Relaxed structures: P3221 SiO2(10-10) on Pnma LaBO3(100)

3 cells of SiO2(10-10) on 2 of LaBO3(100), with [1-210] along [010]; the film is strained by +4.8% and +2.0% in the plane and −1.5% along its normal. The learned potential PET-MAD placed the film on the substrate, for up to three pairs of terminations. DFT then relaxed up to 6 Å on each side of the interface, with the rest of the substrate held and the rest of the film rigid, and the same atoms of each slab alone.

The interface (28 B, 28 La, 174 O and 45 Si atoms), relaxed in r2SCAN+rVV10:
275
Lattice="5.1083 0 0 0 16.471 0 0 0 56" pbc="T T F"
O 1.281 0.693 7.606
B 1.278 2.047 7.578
O 1.281 8.929 7.606
B 1.278 10.283 7.578
O 0.103 2.777 7.695
O 2.453 2.778 7.704
O 0.103 11.012 7.695
O 2.453 11.013 7.704
La 3.827 0.894 8.411
La 3.827 9.13 8.411
La 1.278 4.703 8.57
La 1.278 12.938 8.57
O 2.645 6.813 9.305
O 5.024 6.809 9.308
O 2.645 15.048 9.305
O 5.024 15.045 9.308
O 3.832 4.757 9.376
B 3.833 6.138 9.37
O 3.832 12.993 9.376
B 3.833 14.374 9.37
O 0.087 1.466 10.434
O 2.465 1.466 10.438
B 1.276 2.144 10.406
O 0.087 9.701 10.434
O 2.465 9.701 10.438
B 1.276 10.379 10.406
O 1.278 3.523 10.536
O 1.278 11.758 10.536
La 1.278 7.559 11.245
La 1.278 15.795 11.245
La 3.831 3.436 11.415
La 3.831 11.671 11.415
O 3.833 7.643 12.215
O 3.833 15.879 12.215
O 2.646 5.583 12.279
O 5.015 5.58 12.278
B 3.831 6.281 12.301
O 2.646 13.818 12.279
O 5.015 13.816 12.278
B 3.831 14.516 12.301
B 1.277 1.966 13.286
O 0.091 2.663 13.309
O 2.463 2.663 13.309
B 1.277 10.202 13.286
O 0.091 10.899 13.309
O 2.463 10.899 13.309
O 1.277 0.598 13.371
O 1.277 8.834 13.371
La 1.277 4.814 14.21
La 1.277 13.05 14.21
La 3.831 0.696 14.289
La 3.831 8.932 14.289
O 3.831 4.716 15.128
O 3.831 12.952 15.128
B 3.831 6.084 15.213
O 2.645 6.781 15.19
O 5.018 6.781 15.19
B 3.831 14.32 15.213
O 2.645 15.016 15.19
O 5.018 15.016 15.19
O 0.091 1.454 16.212
O 2.463 1.454 16.212
B 1.277 2.151 16.189
O 0.091 9.69 16.212
O 2.463 9.69 16.212
B 1.277 10.387 16.189
O 1.277 3.519 16.274
O 1.277 11.755 16.274
La 1.277 7.539 17.113
La 1.277 15.775 17.113
La 3.831 3.421 17.192
La 3.831 11.657 17.192
O 3.831 7.637 18.031
O 3.831 15.873 18.031
O 2.645 5.572 18.093
O 5.018 5.572 18.093
B 3.831 6.269 18.116
O 2.645 13.808 18.093
O 5.018 13.808 18.093
B 3.831 14.505 18.116
B 1.277 1.966 19.092
O 0.091 2.663 19.115
O 2.463 2.663 19.115
B 1.277 10.202 19.092
O 0.091 10.899 19.115
O 2.463 10.899 19.115
O 1.277 0.598 19.177
O 1.277 8.834 19.177
La 1.277 4.814 20.016
La 1.277 13.05 20.016
La 3.831 0.696 20.095
La 3.831 8.932 20.095
O 3.831 4.716 20.934
O 3.831 12.952 20.934
B 3.831 6.084 21.02
O 2.645 6.781 20.996
O 5.018 6.781 20.996
B 3.831 14.32 21.02
O 2.645 15.016 20.996
O 5.018 15.016 20.996
O 0.077 1.402 22.038
O 2.439 1.369 22.049
B 1.269 2.091 22.008
O 0.105 9.729 21.987
B 1.282 10.429 22.009
O 1.288 3.454 22.064
O 2.479 9.753 22.051
O 1.268 11.797 22.113
La 1.304 7.548 22.913
La 3.821 3.438 23.006
La 3.863 11.642 23.004
La 1.264 15.752 22.95
O 5.044 5.562 23.659
O 2.672 5.666 23.694
B 3.892 6.295 23.823
O 3.956 7.671 23.888
O 2.591 13.734 23.902
O 3.777 15.821 23.892
B 3.749 14.461 24.09
O 4.931 13.773 24.278
O 0.279 10.869 24.839
B 1.231 1.841 24.945
O 0.064 2.537 24.852
O 2.445 2.47 24.896
O 1.491 8.833 25.035
B 1.48 10.188 24.975
O 2.632 10.94 25.126
O 1.187 0.477 25.174
La 1.277 4.775 25.664
La 3.79 0.68 25.919
La 1.318 12.903 25.927
La 4.175 8.928 25.982
O 3.7 4.855 26.088
O 2.8 14.848 26.366
O 5.085 6.755 26.464
B 4.023 5.94 26.794
B 3.711 14.193 27.066
O 5.006 14.665 27.232
O 0.847 3.742 27.559
O 0.403 10.078 27.573
O 3.384 12.928 27.632
O 3.169 6.364 27.822
O 4.375 0.207 28.369
O 2.749 2.361 28.642
O 2.32 8.604 28.654
Si 0.817 9.236 28.867
O 1.341 13.75 28.939
Si 0.177 15.06 28.926
Si 1.357 3.244 28.956
Si 3.343 7.401 29.057
O 4.826 8.044 29.119
Si 2.853 13.24 29.217
Si 3.952 1.479 29.334
O 0.17 2.338 29.621
O 3.959 14.363 29.656
O 1.139 15.955 29.902
O 1.578 4.448 30.038
O 2.862 11.912 30.132
O 0.927 10.071 30.25
O 2.998 6.637 30.424
O 3.272 0.923 30.674
Si 1.956 0.126 31.139
Si 2.003 5.562 31.122
Si 1.852 11.06 31.119
O 0.897 1.099 31.84
O 0.803 6.477 31.752
O 0.843 12.136 31.77
O 2.687 10.219 32.235
O 2.586 15.569 32.197
O 2.761 4.771 32.312
O 3.97 2.49 32.922
O 3.986 7.993 32.901
O 3.965 13.465 32.918
Si 0.301 1.788 33.148
Si 0.311 7.245 33.102
Si 0.302 12.772 33.144
Si 2.848 3.566 33.393
Si 2.848 9.056 33.393
Si 2.848 14.547 33.393
O 1.395 2.878 33.619
O 1.395 8.368 33.619
O 1.395 13.858 33.619
O 0.165 0.584 34.21
O 0.165 6.074 34.21
O 0.165 11.565 34.21
O 3.373 4.237 34.767
O 3.373 9.727 34.767
O 3.373 15.217 34.767
Si 4.321 5.421 35.34
Si 4.321 10.911 35.34
Si 4.321 16.401 35.34
O 3.374 1.115 35.913
O 3.374 6.606 35.913
O 3.374 12.096 35.913
O 0.165 4.766 36.469
O 0.165 10.256 36.469
O 0.165 15.746 36.469
O 1.394 2.472 37.061
O 1.394 7.963 37.061
O 1.394 13.453 37.061
Si 2.848 1.785 37.287
Si 2.848 7.275 37.287
Si 2.848 12.765 37.287
Si 0.294 3.566 37.552
Si 0.294 9.056 37.552
Si 0.294 14.547 37.552
O 3.949 2.878 37.778
O 3.949 8.368 37.778
O 3.949 13.858 37.778
O 2.719 0.584 38.368
O 2.719 6.074 38.368
O 2.719 11.565 38.368
O 0.819 4.237 38.926
O 0.819 9.727 38.926
O 0.819 15.217 38.926
Si 1.767 5.421 39.498
Si 1.767 10.911 39.498
Si 1.767 16.401 39.498
O 0.82 1.115 40.072
O 0.82 6.606 40.072
O 0.82 12.096 40.072
O 2.719 4.766 40.627
O 2.719 10.256 40.627
O 2.719 15.746 40.627
O 3.948 2.472 41.219
O 3.948 7.963 41.219
O 3.948 13.453 41.219
Si 0.294 1.785 41.446
Si 0.294 7.275 41.446
Si 0.294 12.765 41.446
Si 2.848 3.566 41.71
Si 2.848 9.056 41.71
Si 2.848 14.547 41.71
O 1.395 2.878 41.936
O 1.395 8.368 41.936
O 1.395 13.858 41.936
O 0.165 0.584 42.527
O 0.165 6.074 42.527
O 0.165 11.565 42.527
O 3.374 4.242 43.084
O 3.374 9.733 43.084
O 3.374 15.223 43.084
Si 4.301 5.441 43.651
Si 4.301 10.932 43.651
Si 4.301 16.422 43.651
O 3.353 1.138 44.212
O 3.353 6.628 44.212
O 3.353 12.119 44.212
O 0.125 4.833 44.822
O 0.125 10.324 44.822
O 0.125 15.814 44.822
O 1.487 2.631 45.344
O 1.487 8.121 45.344
O 1.487 13.612 45.344
Si 2.883 1.85 45.584
Si 2.883 7.34 45.584
Si 2.883 12.83 45.584
Si 0.331 3.622 45.888
Si 0.331 9.113 45.888
Si 0.331 14.603 45.888
O 4.044 2.845 46.089
O 4.044 8.335 46.089
O 4.044 13.825 46.089
O 2.601 0.657 46.662
O 2.601 6.147 46.662
O 2.601 11.638 46.662
O 0.809 4.344 47.262
O 0.809 9.834 47.262
O 0.809 15.325 47.262
Si 1.292 0.353 47.559
Si 1.292 5.843 47.559
Si 1.292 11.334 47.559
O 0.588 1.37 48.427
O 0.588 6.86 48.427
O 0.588 12.35 48.427

The strained slab of P3221 SiO2(10-10) alone (90 O and 45 Si atoms), relaxed in r2SCAN+rVV10:
135
Lattice="5.1083 0 0 0 16.471 0 0 0 34.56" pbc="T T F"
O 0.955 4.343 7.026
O 0.229 10.574 7.368
O 4.465 16.343 7.586
O 2.562 2.221 7.75
O 1.721 8.23 7.787
O 1.151 13.972 7.788
Si 1.233 3.263 8.07
Si 0.491 9.319 8.199
Si 3.796 1.337 8.279
O 4.343 8.224 8.448
Si 5.077 15.078 8.365
O 0.028 2.162 8.509
Si 2.943 7.551 8.48
Si 2.397 13.296 8.52
O 3.776 14.057 8.599
O 2.452 11.911 9.263
O 2.812 6.285 9.388
O 3.096 0.585 9.57
O 1.432 3.988 9.62
O 0.821 15.467 9.691
O 0.983 9.659 9.767
Si 1.858 0.053 10.422
Si 1.871 5.322 10.362
Si 1.704 10.929 10.415
O 0.891 1.165 11.03
O 0.803 6.434 10.976
O 0.718 12.06 11.014
O 2.71 10.295 11.533
O 2.645 15.678 11.543
O 2.781 4.823 11.614
O 3.954 2.469 12.15
O 3.994 8.002 12.105
O 3.958 13.471 12.136
Si 0.32 7.225 12.32
Si 0.301 1.797 12.379
Si 0.287 12.771 12.396
Si 2.853 3.565 12.636
Si 2.853 9.055 12.636
Si 2.853 14.545 12.636
O 1.399 2.876 12.862
O 1.399 8.367 12.862
O 1.399 13.857 12.862
O 0.169 0.583 13.452
O 0.169 6.073 13.452
O 0.169 11.563 13.452
O 3.378 4.235 14.01
O 3.378 9.726 14.01
O 3.378 15.216 14.01
Si 4.326 5.419 14.582
Si 4.326 10.91 14.582
Si 4.326 16.4 14.582
O 3.379 1.114 15.156
O 3.379 6.604 15.156
O 3.379 12.094 15.156
O 0.169 4.764 15.711
O 0.169 10.254 15.711
O 0.169 15.745 15.711
O 1.399 2.471 16.303
O 1.399 7.961 16.303
O 1.399 13.451 16.303
Si 2.853 1.783 16.53
Si 2.853 7.274 16.53
Si 2.853 12.764 16.53
Si 0.299 3.565 16.794
Si 0.299 9.055 16.794
Si 0.299 14.545 16.794
O 3.954 2.876 17.02
O 3.954 8.367 17.02
O 3.954 13.857 17.02
O 2.724 0.583 17.611
O 2.724 6.073 17.611
O 2.724 11.563 17.611
O 0.824 4.235 18.168
O 0.824 9.726 18.168
O 0.824 15.216 18.168
Si 1.772 5.419 18.741
Si 1.772 10.91 18.741
Si 1.772 16.4 18.741
O 0.825 1.114 19.314
O 0.825 6.604 19.314
O 0.825 12.094 19.314
O 2.724 4.764 19.87
O 2.724 10.254 19.87
O 2.724 15.745 19.87
O 3.953 2.471 20.462
O 3.953 7.961 20.462
O 3.953 13.451 20.462
Si 0.298 1.783 20.688
Si 0.298 7.274 20.688
Si 0.298 12.764 20.688
Si 2.853 3.565 20.953
Si 2.853 9.055 20.953
Si 2.853 14.545 20.953
O 1.399 2.876 21.179
O 1.399 8.367 21.179
O 1.399 13.857 21.179
O 0.169 0.583 21.769
O 0.169 6.073 21.769
O 0.169 11.563 21.769
O 3.378 4.241 22.326
O 3.378 9.731 22.326
O 3.378 15.221 22.326
Si 4.306 5.44 22.894
Si 4.306 10.93 22.894
Si 4.306 16.42 22.894
O 3.358 1.137 23.454
O 3.358 6.627 23.454
O 3.358 12.117 23.454
O 0.13 4.832 24.064
O 0.13 10.322 24.064
O 0.13 15.812 24.064
O 1.492 2.629 24.586
O 1.492 8.12 24.586
O 1.492 13.61 24.586
Si 2.888 1.848 24.826
Si 2.888 7.338 24.826
Si 2.888 12.829 24.826
Si 0.336 3.621 25.131
Si 0.336 9.111 25.131
Si 0.336 14.601 25.131
O 4.048 2.843 25.332
O 4.048 8.333 25.332
O 4.048 13.824 25.332
O 2.606 0.656 25.904
O 2.606 6.146 25.904
O 2.606 11.636 25.904
O 0.814 4.342 26.505
O 0.814 9.833 26.505
O 0.814 15.323 26.505
Si 1.297 0.352 26.802
Si 1.297 5.842 26.802
Si 1.297 11.332 26.802
O 0.593 1.368 27.67
O 0.593 6.858 27.67
O 0.593 12.349 27.67
